Relaxed structures: Fd-3m PrMg2(100) on Fm-3m SrS(100)

1 cell of PrMg2(100) on 2 of SrS(100), with [01-1] along [001]; the film is strained by −1.9% and −1.9% in the plane and +1.4% along its normal. The learned potential PET-MAD placed the film on the substrate, for up to three pairs of terminations. DFT then relaxed up to 6 Å on each side of the interface, with the rest of the substrate held and the rest of the film rigid, and the same atoms of each slab alone.

The interface (12 Mg, 6 Pr, 12 S and 12 Sr atoms), relaxed in r2SCAN+rVV10:
42
Lattice="4.2603 4.2603 0 -4.2603 4.2603 0 0 0 43.2" pbc="T T F"
S 0.004 0.003 6.607
S 0.004 4.264 6.607
Sr -2.126 2.133 6.653
Sr -2.126 6.393 6.653
S -2.127 2.134 9.61
S 2.133 2.134 9.61
Sr -4.255 4.264 9.595
Sr 0.005 4.264 9.595
S 0 0 12.617
Sr -2.13 2.13 12.617
Sr 2.13 2.13 12.617
S 0 4.26 12.617
Sr 0 0 15.629
S -2.13 2.13 15.629
S 2.13 2.13 15.629
Sr 0 4.26 15.629
S 0.026 4.237 18.646
Sr -2.105 6.368 18.581
Sr -2.128 2.13 18.661
S -4.258 4.261 18.66
S -2.065 6.331 21.471
Sr 0.103 4.163 21.643
Sr -0.016 0.022 21.702
S -2.141 2.148 21.739
Mg -1.657 5.927 23.86
Pr -2.501 2.515 24.663
Mg 0.583 1.518 25.873
Mg 2.756 3.69 25.871
Pr -0.459 4.729 26.811
Mg -1.519 1.532 28.035
Mg -3.629 3.642 28.039
Pr 1.68 2.594 29.187
Mg -1.511 3.655 30.265
Mg 0.62 5.786 30.265
Pr -0.452 0.468 31.319
Mg 0.621 3.652 32.466
Mg -1.513 5.785 32.458
Pr -2.604 2.614 33.602
Mg 0.612 1.514 34.685
Mg 2.754 3.652 34.687
Pr -0.422 4.691 35.623
Mg -3.428 3.439 36.654

The strained slab of Fd-3m PrMg2(100) alone (12 Mg and 6 Pr atoms), relaxed in r2SCAN+rVV10:
18
Lattice="4.2603 4.2603 0 -4.2603 4.2603 0 0 0 25.92" pbc="T T F"
Mg -1.247 5.521 6.542
Pr -2.529 2.545 7.626
Mg 0.653 1.504 8.501
Mg 2.778 3.626 8.503
Pr -0.424 4.707 9.609
Mg -1.478 1.505 10.74
Mg -3.599 3.626 10.746
Pr 1.715 2.573 11.875
Mg -1.469 3.632 12.963
Mg 0.662 5.763 12.964
Pr -0.41 0.445 14.018
Mg 0.663 3.629 15.165
Mg -1.471 5.762 15.157
Pr -2.561 2.591 16.301
Mg 0.655 1.491 17.383
Mg 2.797 3.628 17.386
Pr -0.379 4.667 18.321
Mg -3.386 3.416 19.352

The interface (12 Mg, 6 Pr, 12 S and 12 Sr atoms), relaxed in r2SCAN+rVV10:
42
Lattice="4.2603 4.2603 0 -4.2603 4.2603 0 0 0 43.2" pbc="T T F"
S 0.004 0.003 6.805
S 0.004 4.264 6.805
Sr -2.126 2.133 6.851
Sr -2.126 6.393 6.851
S -2.127 2.134 9.808
S 2.133 2.134 9.808
Sr -4.255 4.264 9.793
Sr 0.005 4.264 9.793
S 0 0 12.815
Sr -2.13 2.13 12.815
Sr 2.13 2.13 12.815
S 0 4.26 12.815
Sr 0 0 15.827
S -2.13 2.13 15.827
S 2.13 2.13 15.827
Sr 0 4.26 15.827
Sr -2.113 2.145 18.816
S -4.25 4.269 18.831
Sr -2.12 6.398 18.842
S 0.018 4.276 18.855
Sr -4.249 4.267 21.814
S -2.122 6.397 21.776
S -2.096 2.16 21.87
Sr 0.038 4.296 21.882
Pr -1.981 2.266 24.718
Mg -2.916 5.591 25.283
Mg -0.811 7.695 25.51
Pr 0.239 4.485 26.697
Mg -0.793 1.311 27.755
Mg -2.935 3.453 27.755
Pr -1.863 6.644 28.745
Mg -0.798 3.447 29.95
Mg 1.333 5.578 29.95
Pr -3.994 4.514 31.054
Mg 1.327 3.446 32.153
Mg -0.796 5.573 32.157
Pr -1.868 2.382 33.343
Mg -2.924 5.583 34.343
Mg -0.811 7.696 34.342
Pr 0.26 4.512 35.421
Mg -0.802 1.316 36.458
Mg -2.929 3.445 36.453

The strained slab of Fd-3m PrMg2(100) alone (12 Mg and 6 Pr atoms), relaxed in r2SCAN+rVV10:
18
Lattice="4.2603 4.2603 0 -4.2603 4.2603 0 0 0 25.6" pbc="T T F"
Pr -1.716 2.52 6.921
Mg -2.763 5.735 7.691
Mg -0.688 7.808 7.691
Pr 0.402 4.638 8.83
Mg -0.666 1.454 9.916
Mg -2.782 3.571 9.916
Pr -1.73 6.766 11.051
Mg -0.654 3.583 12.142
Mg 1.477 5.714 12.142
Pr -3.849 4.65 13.245
Mg 1.471 3.582 14.345
Mg -0.652 5.709 14.349
Pr -1.724 2.518 15.534
Mg -2.779 5.719 16.534
Mg -0.666 7.832 16.534
Pr 0.404 4.648 17.613
Mg -0.657 1.452 18.65
Mg -2.784 3.581 18.644

The interface (12 Mg, 6 Pr, 12 S and 12 Sr atoms), relaxed in r2SCAN+rVV10:
42
Lattice="4.2603 4.2603 0 -4.2603 4.2603 0 0 0 43.2" pbc="T T F"
S 0.004 0.003 7.029
S 0.004 4.264 7.029
Sr -2.126 2.133 7.074
Sr -2.126 6.393 7.074
S -2.127 2.134 10.032
S 2.133 2.134 10.032
Sr -4.255 4.264 10.016
Sr 0.005 4.264 10.016
S 0 0 13.038
Sr -2.13 2.13 13.038
Sr 2.13 2.13 13.038
S 0 4.26 13.038
Sr 0 0 16.051
S -2.13 2.13 16.051
S 2.13 2.13 16.051
Sr 0 4.26 16.051
S 0.001 4.259 18.968
Sr -2.13 6.388 19.073
Sr 2.131 6.389 19.056
S 0 8.518 19.135
Sr 0.001 4.257 21.794
S -2.129 6.386 22.146
S 2.132 6.386 22.127
Sr 0.001 8.515 22.316
Mg -1.104 3.144 24.617
Mg 1.105 5.352 24.622
Pr -2.128 6.38 25.209
Mg 3.228 5.283 26.622
Mg 1.039 7.472 26.625
Pr 0.003 4.246 27.637
Mg -3.186 5.317 28.766
Mg -1.068 7.436 28.765
Pr 2.134 6.377 29.902
Mg 1.069 3.18 31.001
Mg -1.062 5.311 31.002
Pr 0.001 8.507 32.074
Mg -1.062 3.18 33.196
Mg 1.065 5.306 33.198
Pr -2.134 6.376 34.345
Mg 3.205 5.296 35.429
Mg 1.048 7.453 35.425
Pr 0 4.234 36.22

The strained slab of Fd-3m PrMg2(100) alone (12 Mg and 6 Pr atoms), relaxed in r2SCAN+rVV10:
18
Lattice="4.2603 4.2603 0 -4.2603 4.2603 0 0 0 25.6" pbc="T T F"
Mg -1.044 3.18 6.93
Mg 1.064 5.288 6.931
Pr -2.12 6.365 8.01
Mg 3.214 5.291 9.049
Mg 1.063 7.442 9.047
Pr 0.007 4.239 10.065
Mg -3.182 5.308 11.224
Mg -1.062 7.427 11.224
Pr 2.139 6.369 12.347
Mg 1.074 3.172 13.445
Mg -1.057 5.303 13.447
Pr 0.007 8.498 14.519
Mg -1.056 3.172 15.641
Mg 1.07 5.298 15.643
Pr -2.128 6.367 16.789
Mg 3.211 5.288 17.873
Mg 1.054 7.444 17.87
Pr 0.005 4.226 18.665
